Relaxed structures from a DFT study of Pt on Si's site in SiGe (F-43m)

They can include metastable forms and reference structures, such as a clean host or a free molecule. Learned potentials proposed many of the starting structures, and made any amorphous part.

A periodic cell (Ge108PtSi107, net moment 2 μB), relaxed in HSE06:
216
Lattice="-0.0001 0 -16.6403 16.6402 0 0.0001 0 -16.6402 0" pbc="T T T"
Ge 13.853 -2.774 -16.635
Ge 2.819 -2.709 -16.595
Ge 16.594 -0.064 -16.595
Ge 5.56 0.001 -16.635
Si 1.383 -15.288 -15.261
Si 12.476 -15.254 -15.252
Si 6.941 -15.248 -15.252
Si 4.151 -12.496 -15.262
Si 9.708 -12.474 -15.254
Si 15.257 -12.488 -15.257
Si 1.386 -9.707 -15.258
Si 6.926 -9.71 -15.256
Si 12.487 -9.704 -15.256
Si 4.156 -6.926 -15.257
Si 9.705 -6.94 -15.254
Si 15.262 -6.917 -15.262
Si 6.937 -4.16 -15.252
Si 12.472 -4.166 -15.252
Si 1.39 -4.126 -15.261
Si 9.706 -1.387 -15.253
Si 4.207 -1.369 -15.207
Si 15.206 -1.404 -15.207
Ge 0 -13.878 -13.872
Ge 5.546 -13.868 -13.868
Ge 11.092 -13.862 -13.867
Ge 2.771 -11.1 -13.875
Ge 8.318 -11.091 -13.868
Ge 13.871 -11.096 -13.871
Ge 0.001 -8.314 -13.875
Ge 5.542 -8.318 -13.871
Ge 11.095 -8.323 -13.868
Ge 8.321 -5.552 -13.867
Ge 2.773 -5.536 -13.872
Ge 13.867 -5.546 -13.868
Ge 11.09 -2.775 -13.865
Ge 16.635 -2.774 -13.854
Ge 2.778 0.001 -13.854
Ge 8.323 0.001 -13.865
Ge 13.838 -16.634 -13.839
Ge 5.575 -2.78 -13.839
Si 9.708 -15.251 -12.48
Si 15.251 -15.254 -12.477
Si 4.161 -15.248 -12.473
Si 1.386 -12.484 -12.485
Si 6.932 -12.479 -12.482
Si 12.482 -12.478 -12.482
Si 4.157 -9.71 -12.487
Si 9.706 -9.707 -12.481
Si 15.256 -9.704 -12.487
Si 1.386 -6.93 -12.485
Si 6.931 -6.936 -12.482
Si 12.481 -6.935 -12.482
Si 4.162 -4.16 -12.476
Si 9.705 -4.163 -12.48
Si 15.252 -4.166 -12.473
Si 1.386 -1.387 -12.474
Si 6.949 -1.382 -12.465
Si 12.464 -1.391 -12.465
Ge 11.087 -16.638 -11.087
Ge 2.773 -13.861 -11.091
Ge 8.319 -13.865 -11.095
Ge 13.867 -13.862 -11.093
Ge 0 -11.091 -11.099
Ge 5.546 -11.091 -11.096
Ge 11.093 -11.094 -11.094
Ge 2.773 -8.322 -11.099
Ge 8.32 -8.32 -11.094
Ge 13.867 -8.323 -11.096
Ge -0.001 -5.552 -11.091
Ge 5.546 -5.552 -11.092
Ge 11.094 -5.549 -11.095
Ge 2.773 -2.775 -11.091
Ge 8.326 -2.776 -11.087
Ge 13.865 -2.775 -11.09
Ge -0.001 0.001 -11.091
Ge 5.548 0.001 -11.09
Si 6.933 -15.251 -9.706
Si 12.479 -15.251 -9.708
Si 1.386 -15.25 -9.707
Si 4.159 -12.474 -9.705
Si 9.706 -12.48 -9.707
Si 15.254 -12.474 -9.709
Si 1.386 -9.707 -9.707
Si 6.933 -9.707 -9.707
Si 12.48 -9.707 -9.707
Si 4.159 -6.94 -9.709
Si 9.706 -6.933 -9.707
Si 15.254 -6.94 -9.705
Si 1.386 -4.164 -9.707
Si 6.933 -4.163 -9.708
Si 12.48 -4.163 -9.706
Si 4.161 -1.387 -9.707
Si 9.706 -1.387 -9.707
Si 15.252 -1.387 -9.707
Ge 8.326 -16.638 -8.327
Ge -0.001 -13.861 -8.324
Ge 5.546 -13.862 -8.322
Ge 11.094 -13.865 -8.319
Ge 2.773 -11.091 -8.315
Ge 8.32 -11.094 -8.32
Ge 13.867 -11.091 -8.318
Ge 0 -8.322 -8.315
Ge 5.546 -8.323 -8.318
Ge 11.093 -8.32 -8.32
Ge 2.773 -5.552 -8.323
Ge 13.867 -5.552 -8.321
Ge 8.319 -5.549 -8.319
Ge -0.001 -2.775 -8.323
Ge 5.548 -2.775 -8.324
Ge 11.087 -2.776 -8.327
Ge 2.773 0.001 -8.323
Ge 13.865 0.002 -8.324
Si 4.162 -15.254 -6.937
Si 9.705 -15.251 -6.934
Si 15.251 -15.248 -6.941
Si 1.386 -12.483 -6.93
Si 6.931 -12.478 -6.932
Si 12.481 -12.479 -6.932
Si 4.157 -9.704 -6.927
Si 9.706 -9.707 -6.933
Si 15.256 -9.71 -6.927
Si 1.386 -6.93 -6.929
Si 6.932 -6.935 -6.932
Si 12.482 -6.936 -6.932
Si 4.161 -4.166 -6.941
Si 9.708 -4.163 -6.934
Si 15.251 -4.16 -6.937
Si 1.386 -1.387 -6.94
Si 6.949 -1.391 -6.949
Si 12.464 -1.382 -6.949
Ge 5.574 -16.634 -5.575
Ge 2.778 -2.774 -5.56
Ge 13.838 -2.779 -5.575
Ge 16.634 0.001 -5.561
Ge 2.773 -13.878 -5.542
Ge 8.321 -13.862 -5.547
Ge 13.867 -13.868 -5.546
Ge 0.001 -11.1 -5.539
Ge 5.542 -11.096 -5.543
Ge 11.095 -11.091 -5.546
Ge 2.771 -8.314 -5.539
Ge 8.318 -8.323 -5.546
Ge 13.871 -8.318 -5.543
Ge 11.092 -5.552 -5.547
Ge 0 -5.535 -5.542
Ge 5.546 -5.546 -5.546
Ge 8.323 -2.775 -5.549
Ge 11.09 0.002 -5.549
Si 1.39 -15.288 -4.154
Si 6.937 -15.254 -4.162
Si 12.472 -15.248 -4.162
Si 4.156 -12.488 -4.157
Si 9.705 -12.474 -4.16
Si 15.261 -12.496 -4.152
Si 1.386 -9.707 -4.156
Si 6.926 -9.704 -4.158
Si 12.487 -9.71 -4.158
Si 4.151 -6.917 -4.152
Si 9.708 -6.94 -4.16
Si 15.257 -6.926 -4.156
Si 6.941 -4.166 -4.162
Si 12.476 -4.16 -4.162
Si 1.383 -4.126 -4.153
Si 4.206 -1.405 -4.207
Si 9.706 -1.387 -4.161
Si 15.206 -1.369 -4.207
Ge 0.007 -13.896 -2.766
Ge 5.542 -13.879 -2.773
Ge 11.09 -13.861 -2.774
Ge 2.77 -11.099 -2.771
Ge 8.315 -11.091 -2.773
Ge 13.874 -11.1 -2.772
Ge 0.003 -8.315 -2.771
Ge 5.539 -8.314 -2.772
Ge 11.098 -8.322 -2.773
Ge 8.323 -5.552 -2.774
Ge 2.765 -5.518 -2.766
Ge 13.871 -5.535 -2.773
Ge 5.56 -2.774 -2.779
Ge 11.09 -2.775 -2.774
Ge 16.595 -2.708 -2.819
Ge 2.818 -0.064 -2.819
Ge 8.323 0.001 -2.774
Ge 13.853 0.001 -2.779
Si 4.153 -15.288 -1.39
Si 15.26 -15.288 -1.383
Si 9.706 -15.25 -1.387
Si 1.386 -12.494 -1.387
Si 6.929 -12.484 -1.387
Si 12.484 -12.483 -1.387
Si 4.155 -9.707 -1.387
Si 9.707 -9.707 -1.387
Si 15.258 -9.707 -1.387
Si 1.386 -6.92 -1.387
Si 6.929 -6.93 -1.387
Si 12.484 -6.93 -1.387
Si 9.707 -4.164 -1.387
Si 4.153 -4.126 -1.383
Si 15.261 -4.125 -1.39
Pt 1.387 -1.387 -1.387
Si 6.939 -1.387 -1.387
Si 12.474 -1.387 -1.387
Ge 2.765 -13.896 -0.008
Ge 8.323 -13.861 0
Ge 13.871 -13.878 -0.001
Ge 0.003 -11.099 -0.003
Ge 5.539 -11.1 -0.002
Ge 11.098 -11.091 0
Ge 2.77 -8.315 -0.003
Ge 8.315 -8.322 0
Ge 13.875 -8.314 -0.002
Ge 11.09 -5.552 0
Ge 0.008 -5.518 -0.008
Ge 5.542 -5.536 0
Ge 8.323 -2.775 0
Ge 11.09 0.001 0

A periodic cell (Ge108PtSi107, charge +1, net moment 1 μB), relaxed in HSE06:
216
Lattice="-0.0001 0 -16.6403 16.6402 0 0.0001 0 -16.6402 0" pbc="T T T"
Ge 2.776 -8.322 -16.638
Ge 8.328 -8.328 -16.636
Ge 5.57 -5.57 -16.625
Ge 0.012 -5.546 -16.637
Ge 2.844 -2.838 -16.566
Ge 8.322 -2.776 -16.638
Ge 5.547 -0.012 -16.636
Si 1.41 -15.274 -15.276
Si 6.932 -15.254 -15.253
Si 12.48 -15.256 -15.261
Si 4.163 -12.477 -15.25
Si 9.707 -12.482 -15.256
Si 15.256 -12.48 -15.261
Si 1.387 -9.706 -15.253
Si 6.937 -9.712 -15.252
Si 12.483 -9.707 -15.256
Si 9.712 -6.938 -15.252
Si 15.255 -6.931 -15.254
Si 12.476 -4.163 -15.25
Si 9.706 -1.387 -15.253
Si 15.273 -1.411 -15.276
Si 4.166 -6.944 -15.247
Si 1.394 -4.189 -15.223
Si 6.944 -4.166 -15.247
Si 4.193 -1.393 -15.22
Ge 13.88 -16.635 -13.883
Ge 5.546 -13.869 -13.868
Ge 11.094 -13.868 -13.868
Ge 16.635 -13.881 -13.883
Ge 2.773 -11.093 -13.868
Ge 8.323 -11.098 -13.865
Ge 13.868 -11.094 -13.869
Ge 0.002 -8.319 -13.868
Ge 5.552 -8.329 -13.861
Ge 11.098 -8.323 -13.865
Ge 8.329 -5.553 -13.861
Ge 13.869 -5.546 -13.868
Ge 0.012 -2.778 -13.865
Ge 11.093 -2.773 -13.868
Ge 2.778 -0.012 -13.865
Ge 8.319 -0.002 -13.867
Ge 2.789 -5.571 -13.842
Ge 5.573 -2.789 -13.84
Si 4.161 -15.254 -12.481
Si 9.706 -15.254 -12.484
Si 15.257 -15.257 -12.484
Si 1.391 -12.489 -12.491
Si 6.934 -12.483 -12.48
Si 12.48 -12.48 -12.485
Si 4.161 -9.712 -12.476
Si 9.708 -9.708 -12.48
Si 15.255 -9.706 -12.484
Si 1.386 -6.946 -12.467
Si 6.936 -6.936 -12.477
Si 12.483 -6.934 -12.48
Si 4.166 -4.166 -12.469
Si 9.712 -4.162 -12.476
Si 15.254 -4.161 -12.481
Si 1.389 -1.389 -12.476
Si 6.947 -1.386 -12.466
Si 12.489 -1.391 -12.491
Ge 2.773 -13.869 -11.096
Ge 8.32 -13.869 -11.094
Ge 13.866 -13.865 -11.1
Ge 0 -11.096 -11.102
Ge 5.548 -11.098 -11.091
Ge 11.094 -11.094 -11.094
Ge 2.777 -8.329 -11.085
Ge 8.322 -8.322 -11.091
Ge 13.869 -8.32 -11.094
Ge 5.552 -5.553 -11.084
Ge 0.002 -5.547 -11.094
Ge 11.098 -5.549 -11.091
Ge 2.776 -2.776 -11.091
Ge 8.329 -2.778 -11.085
Ge 13.869 -2.773 -11.096
Ge 0.001 -0.001 -11.094
Ge 5.547 -0.002 -11.094
Ge 11.096 0 -11.102
Si 1.385 -15.252 -9.71
Si 6.93 -15.254 -9.708
Si 12.476 -15.251 -9.715
Si 4.158 -12.482 -9.706
Si 9.705 -12.479 -9.709
Si 15.251 -12.476 -9.715
Si 1.385 -9.71 -9.704
Si 6.933 -9.708 -9.706
Si 12.479 -9.705 -9.709
Si 4.161 -6.938 -9.701
Si 9.708 -6.933 -9.706
Si 15.254 -6.931 -9.708
Si 1.387 -4.161 -9.707
Si 6.938 -4.162 -9.701
Si 12.482 -4.158 -9.707
Si 4.161 -1.387 -9.707
Si 9.709 -1.385 -9.704
Si 15.252 -1.385 -9.71
Ge 13.861 -16.637 -8.33
Ge 5.545 -13.868 -8.32
Ge 11.09 -13.865 -8.324
Ge 16.637 -13.861 -8.33
Ge 2.774 -11.093 -8.32
Ge 8.319 -11.094 -8.32
Ge 13.865 -11.09 -8.324
Ge -0.001 -8.312 -8.317
Ge 5.548 -8.323 -8.315
Ge 11.093 -8.319 -8.32
Ge 2.773 -5.546 -8.32
Ge 8.322 -5.548 -8.316
Ge 13.868 -5.546 -8.32
Ge -0.001 -2.772 -8.325
Ge 5.546 -2.773 -8.32
Ge 11.093 -2.774 -8.321
Ge 2.771 0.001 -8.325
Ge 8.312 0.001 -8.317
Si 15.24 -15.24 -6.952
Si 4.153 -15.255 -6.934
Si 9.699 -15.251 -6.937
Si 1.377 -12.473 -6.94
Si 6.929 -12.479 -6.934
Si 12.475 -12.475 -6.939
Si 4.158 -9.707 -6.931
Si 9.705 -9.705 -6.934
Si 15.251 -9.699 -6.937
Si 1.39 -6.923 -6.925
Si 6.934 -6.934 -6.93
Si 12.479 -6.929 -6.934
Si 4.163 -4.163 -6.937
Si 9.707 -4.158 -6.931
Si 15.255 -4.153 -6.934
Si 1.383 -1.383 -6.941
Si 6.923 -1.391 -6.925
Si 12.472 -1.377 -6.941
Ge 11.084 -16.637 -5.552
Ge 16.627 -16.628 -5.575
Ge 2.775 -13.855 -5.559
Ge 13.86 -13.86 -5.553
Ge 16.637 -11.084 -5.552
Ge 2.772 -2.772 -5.56
Ge 13.852 -2.775 -5.561
Ge 5.531 -16.635 -5.534
Ge 8.313 -13.865 -5.548
Ge 5.545 -11.094 -5.545
Ge 11.09 -11.09 -5.548
Ge 2.773 -8.317 -5.544
Ge 8.32 -8.32 -5.544
Ge 13.865 -8.313 -5.548
Ge 5.546 -5.546 -5.545
Ge 11.094 -5.546 -5.545
Ge 16.635 -5.531 -5.534
Ge 8.317 -2.773 -5.544
Si 6.929 -15.257 -4.156
Si 1.348 -15.228 -4.187
Si 12.462 -15.241 -4.173
Si 4.153 -12.48 -4.158
Si 9.699 -12.476 -4.162
Si 15.241 -12.463 -4.172
Si 1.385 -9.704 -4.162
Si 6.93 -9.706 -4.159
Si 12.476 -9.699 -4.162
Si 4.16 -6.93 -4.158
Si 9.705 -6.93 -4.159
Si 15.257 -6.929 -4.156
Si 6.931 -4.16 -4.159
Si 12.479 -4.153 -4.158
Si 9.704 -1.385 -4.162
Si 15.224 -1.348 -4.19
Si 1.408 -4.136 -4.141
Si 4.137 -1.41 -4.141
Ge 2.715 -16.617 -2.799
Ge 13.84 -16.628 -2.786
Ge 5.53 -13.881 -2.778
Ge 11.084 -13.861 -2.776
Ge 16.628 -13.841 -2.786
Ge 2.771 -11.089 -2.774
Ge 8.312 -11.096 -2.774
Ge 13.861 -11.084 -2.776
Ge 0.001 -8.319 -2.772
Ge 5.546 -8.318 -2.771
Ge 11.096 -8.312 -2.774
Ge 2.777 -5.545 -2.761
Ge 8.319 -5.546 -2.771
Ge 13.88 -5.53 -2.779
Ge 5.547 -2.777 -2.761
Ge 11.088 -2.772 -2.774
Ge 16.612 -2.712 -2.803
Ge 8.319 -0.001 -2.772
Si 4.136 -15.274 -1.364
Si 9.704 -15.252 -1.388
Si 15.229 -15.23 -1.425
Si 1.383 -12.473 -1.39
Si 6.923 -12.489 -1.383
Si 12.474 -12.474 -1.396
Si 4.16 -9.706 -1.386
Si 9.709 -9.71 -1.388
Si 15.252 -9.704 -1.388
Si 1.389 -6.936 -1.384
Si 6.946 -6.946 -1.387
Si 12.489 -6.923 -1.383
Si 4.188 -4.187 -1.378
Si 9.706 -4.161 -1.386
Si 15.273 -4.136 -1.365
Si 6.937 -1.389 -1.384
Si 12.473 -1.383 -1.39
Pt 1.439 -1.443 -1.336
Ge 16.617 -16.618 -0.057
Ge 2.772 -13.855 -0.002
Ge 8.317 -13.869 0
Ge 13.856 -13.856 0.001
Ge -0.001 -11.089 -0.002
Ge 5.546 -11.093 0
Ge 11.094 -11.094 0.001
Ge 13.87 -8.317 0
Ge 11.093 -5.546 0
Ge 13.854 -2.772 -0.002
Ge 11.088 0.001 -0.002

A periodic cell (Ge108PtSi107, charge -2), relaxed in HSE06:
216
Lattice="-0.0001 0 -16.6403 16.6402 0 0.0001 0 -16.6402 0" pbc="T T T"
Ge 13.861 -2.772 -16.63
Ge 2.833 -2.599 -16.581
Ge 16.581 -0.174 -16.581
Ge 5.553 -0.002 -16.63
Si 1.342 -15.338 -15.277
Si 6.94 -15.25 -15.259
Si 4.134 -12.524 -15.279
Si 9.71 -12.468 -15.255
Si 15.259 -12.499 -15.258
Si 1.387 -9.707 -15.266
Si 6.918 -9.714 -15.259
Si 12.496 -9.699 -15.259
Si 4.155 -6.914 -15.259
Si 9.704 -6.946 -15.255
Si 15.279 -6.889 -15.279
Si 12.474 -4.164 -15.259
Si 1.432 -4.075 -15.277
Si 9.707 -1.387 -15.254
Si 12.477 -15.25 -15.249
Si 6.937 -4.163 -15.249
Si 4.25 -1.385 -15.164
Si 15.164 -1.388 -15.164
Ge 8.324 -16.637 -13.865
Ge 0.014 -13.891 -13.88
Ge 5.542 -13.871 -13.871
Ge 11.092 -13.859 -13.87
Ge 2.77 -11.109 -13.885
Ge 8.315 -11.089 -13.869
Ge 13.877 -11.098 -13.877
Ge 0.004 -8.304 -13.885
Ge 5.537 -8.315 -13.877
Ge 11.099 -8.325 -13.869
Ge 8.322 -5.555 -13.87
Ge 2.76 -5.523 -13.879
Ge 13.871 -5.542 -13.871
Ge 11.09 -2.776 -13.865
Ge 16.631 -2.772 -13.86
Ge 2.783 -0.002 -13.86
Ge 13.808 -16.634 -13.808
Ge 5.605 -2.779 -13.808
Si 15.249 -15.25 -12.477
Si 4.155 -15.25 -12.474
Si 9.708 -15.249 -12.481
Si 1.38 -12.484 -12.488
Si 6.928 -12.48 -12.485
Si 12.484 -12.476 -12.484
Si 4.154 -9.714 -12.496
Si 9.707 -9.707 -12.481
Si 15.26 -9.699 -12.496
Si 1.394 -6.929 -12.488
Si 6.929 -6.937 -12.484
Si 12.486 -6.934 -12.485
Si 4.165 -4.163 -12.477
Si 9.705 -4.164 -12.481
Si 15.259 -4.163 -12.473
Si 1.387 -1.387 -12.478
Si 6.968 -1.383 -12.446
Si 12.446 -1.39 -12.446
Ge 0 -16.638 -11.093
Ge 5.548 -16.637 -11.09
Ge 11.078 -16.636 -11.078
Ge 2.774 -13.856 -11.09
Ge 8.317 -13.865 -11.097
Ge 13.87 -13.859 -11.091
Ge 0.003 -11.086 -11.102
Ge 5.544 -11.089 -11.099
Ge 11.094 -11.094 -11.094
Ge 2.771 -8.327 -11.102
Ge 8.319 -8.319 -11.094
Ge 13.87 -8.324 -11.099
Ge 0 -5.557 -11.09
Ge 5.544 -5.555 -11.091
Ge 11.097 -5.549 -11.097
Ge 2.773 -2.776 -11.093
Ge 8.336 -2.777 -11.078
Ge 13.866 -2.776 -11.09
Si 1.387 -15.247 -9.707
Si 6.932 -15.249 -9.705
Si 12.481 -15.249 -9.708
Si 4.158 -12.468 -9.704
Si 9.707 -12.481 -9.707
Si 15.256 -12.468 -9.709
Si 1.387 -9.707 -9.707
Si 6.932 -9.707 -9.707
Si 12.482 -9.707 -9.707
Si 4.158 -6.945 -9.709
Si 9.707 -6.932 -9.707
Si 15.256 -6.945 -9.704
Si 1.387 -4.166 -9.707
Si 6.932 -4.164 -9.708
Si 12.482 -4.164 -9.705
Si 4.16 -1.387 -9.707
Si 9.707 -1.387 -9.707
Si 15.254 -1.387 -9.706
Ge 2.773 -16.638 -8.321
Ge 8.336 -16.636 -8.335
Ge 13.866 -16.637 -8.323
Ge 0 -13.856 -8.323
Ge 5.544 -13.859 -8.322
Ge 11.097 -13.865 -8.316
Ge 2.771 -11.086 -8.311
Ge 8.319 -11.094 -8.319
Ge 13.87 -11.089 -8.314
Ge 0.003 -8.327 -8.311
Ge 5.544 -8.325 -8.314
Ge 11.094 -8.319 -8.319
Ge 2.774 -5.557 -8.323
Ge 13.87 -5.554 -8.322
Ge 8.317 -5.549 -8.316
Ge 0 -2.776 -8.321
Ge 5.548 -2.776 -8.323
Ge 11.078 -2.777 -8.335
Si 6.968 -1.39 -6.967
Si 12.446 -1.383 -6.967
Si 4.165 -15.25 -6.936
Si 9.705 -15.249 -6.932
Si 15.259 -15.25 -6.94
Si 1.394 -12.484 -6.926
Si 6.929 -12.476 -6.929
Si 12.486 -12.48 -6.928
Si 4.154 -9.699 -6.917
Si 9.707 -9.707 -6.932
Si 15.26 -9.714 -6.917
Si 1.38 -6.929 -6.926
Si 6.928 -6.934 -6.928
Si 12.484 -6.937 -6.929
Si 4.155 -4.164 -6.94
Si 9.708 -4.164 -6.932
Si 15.249 -4.163 -6.936
Si 1.387 -1.387 -6.935
Ge 5.605 -16.634 -5.605
Ge 2.783 -2.772 -5.553
Ge 13.809 -2.779 -5.605
Ge 16.631 -0.002 -5.553
Ge 11.09 -16.637 -5.548
Ge 2.76 -13.891 -5.534
Ge 8.322 -13.859 -5.543
Ge 13.871 -13.871 -5.542
Ge 0.004 -11.109 -5.528
Ge 5.537 -11.098 -5.536
Ge 11.099 -11.089 -5.544
Ge 2.77 -8.304 -5.528
Ge 8.315 -8.325 -5.544
Ge 13.877 -8.315 -5.536
Ge 11.092 -5.554 -5.543
Ge 0.014 -5.523 -5.534
Ge 5.542 -5.542 -5.542
Ge 8.324 -2.776 -5.548
Si 6.937 -15.25 -4.165
Si 12.474 -15.25 -4.154
Si 4.155 -12.499 -4.155
Si 9.704 -12.468 -4.158
Si 6.918 -9.699 -4.154
Si 12.496 -9.714 -4.154
Si 9.71 -6.945 -4.158
Si 15.259 -6.914 -4.155
Si 6.94 -4.164 -4.154
Si 12.477 -4.163 -4.164
Si 4.25 -1.388 -4.249
Si 9.707 -1.387 -4.159
Si 15.165 -1.385 -4.249
Si 1.432 -15.338 -4.136
Si 15.279 -12.524 -4.134
Si 1.387 -9.707 -4.148
Si 4.135 -6.889 -4.134
Si 1.342 -4.075 -4.136
Ge 8.321 -16.638 -2.773
Ge 0.019 -13.951 -2.754
Ge 5.534 -13.891 -2.759
Ge 11.091 -13.856 -2.773
Ge 2.766 -11.111 -2.766
Ge 8.311 -11.086 -2.77
Ge 13.886 -11.109 -2.769
Ge 0.007 -8.302 -2.766
Ge 5.528 -8.304 -2.77
Ge 11.103 -8.327 -2.77
Ge 8.323 -5.558 -2.773
Ge 2.755 -5.462 -2.754
Ge 13.88 -5.523 -2.759
Ge 5.553 -2.772 -2.783
Ge 11.093 -2.776 -2.773
Ge 16.581 -2.599 -2.832
Ge 2.833 -0.174 -2.832
Ge 13.861 -0.002 -2.783
Si 4.137 -15.338 -1.431
Si 9.707 -15.247 -1.386
Si 1.387 -12.522 -1.386
Si 6.926 -12.484 -1.394
Si 12.488 -12.484 -1.379
Si 4.148 -9.707 -1.386
Si 9.707 -9.707 -1.386
Si 15.266 -9.707 -1.386
Si 1.387 -6.892 -1.386
Si 6.926 -6.929 -1.379
Si 12.488 -6.929 -1.393
Si 9.707 -4.166 -1.386
Si 15.277 -4.075 -1.431
Pt 1.387 -1.387 -1.386
Si 6.936 -1.387 -1.386
Si 12.478 -1.387 -1.386
Si 15.277 -15.338 -1.342
Si 4.137 -4.075 -1.342
Ge 11.093 -16.638 0
Ge 2.755 -13.951 -0.018
Ge 8.323 -13.856 0
Ge 13.88 -13.891 -0.013
Ge 0.007 -11.111 -0.007
Ge 5.528 -11.109 -0.003
Ge 11.103 -11.086 -0.002
Ge 2.767 -8.302 -0.007
Ge 8.311 -8.327 -0.002
Ge 13.886 -8.304 -0.003
Ge 11.091 -5.558 0
Ge 0.019 -5.462 -0.018
Ge 5.534 -5.523 -0.013
Ge 8.321 -2.776 0
